Relaxed structures: P63/mmc C(0001) on I41/amd SrCu2O2(101)

12 cells of C(0001) on 2 of SrCu2O2(101), with [5-1-40] along [1-1-1]; the film is strained by +1.5% and −4.4% in the plane and −0.4% along its normal. The learned potential PET-MAD placed the film on the substrate, for up to three pairs of terminations. DFT then relaxed up to 6 Å on each side of the interface, with the rest of the substrate held and the rest of the film rigid, and the same atoms of each slab alone.

The slab of I41/amd SrCu2O2(101) alone (32 Cu, 32 O and 16 Sr atoms), relaxed in r2SCAN+rVV10:
80
Lattice="2.7091 5.6133 0 -8.1273 5.6133 0 0 0 32" pbc="T T F"
O -5.404 5.198 7.024
Sr -2.506 5.22 7.098
O -0.014 5.236 7.141
Sr 2.47 5.197 7.129
Cu -2.707 9.008 7.388
O -2.71 3.354 8.549
O -5.415 8.912 8.547
Cu -1.373 2.16 8.849
Cu -6.743 7.701 8.849
Cu -4.105 7.657 8.794
Cu -1.287 7.694 8.79
Cu -0.017 4.924 8.897
Cu -5.417 5.291 8.87
O -0.027 0.99 9.231
O -2.678 6.592 9.241
Sr -2.722 4.644 10.68
O 0 4.635 10.718
O -5.419 4.697 10.66
Sr -5.41 10.261 10.665
Cu -5.411 6.414 11.258
Cu -0.006 6.375 11.264
O -2.732 2.499 11.837
Sr -0.009 2.509 11.818
O -5.394 8.142 11.848
Sr -2.705 8.15 11.822
O 0 0.395 13.022
O -2.709 6.008 13.022
Cu -2.709 2.114 13.621
Cu -6.773 4.92 13.621
Cu -4.064 4.92 13.621
Cu -1.355 4.92 13.621
Cu 1.355 4.92 13.621
Cu -5.418 7.727 13.621
O -5.418 3.832 14.221
O 0 3.832 14.221
Sr 0 1.691 15.401
O -5.418 7.293 15.407
Sr -2.709 7.304 15.401
O 0 7.293 15.407
Cu -2.709 3.421 15.994
Cu -5.418 9.034 15.994
Sr -5.418 5.151 16.587
O -2.709 5.163 16.581
Sr 0 5.151 16.587
O -5.418 10.776 16.581
O 0 3.01 17.767
O -2.709 8.623 17.767
Cu -1.355 1.922 18.367
Cu -2.709 4.729 18.367
Cu -6.773 7.535 18.367
Cu -4.064 7.535 18.367
Cu -1.355 7.535 18.367
Cu -5.418 10.342 18.367
O -5.418 6.447 18.966
O 0 6.447 18.966
Sr -5.423 4.282 20.136
O -2.737 4.327 20.142
Sr 0.006 4.327 20.16
O -5.386 9.955 20.156
Cu 0.013 0.461 20.74
Cu -2.728 6.053 20.733
Sr -2.721 2.2 21.306
O -0.003 2.203 21.271
Sr -5.398 7.812 21.324
O -2.736 7.764 21.347
O 0.031 5.862 22.744
O -5.454 5.928 22.861
Cu -0.011 1.969 23.096
Cu 1.378 4.704 23.134
Cu -1.378 4.761 23.119
Cu -2.638 7.129 23.127
Cu -6.815 4.778 23.236
Cu -4.043 4.819 23.223
O -2.725 3.571 23.408
O -5.4 9.143 23.464
Cu -2.734 9 24.57
Sr 0.198 7.289 24.835
O -0.01 1.683 24.875
Sr -5.744 7.308 24.913
O -2.425 7.251 24.98
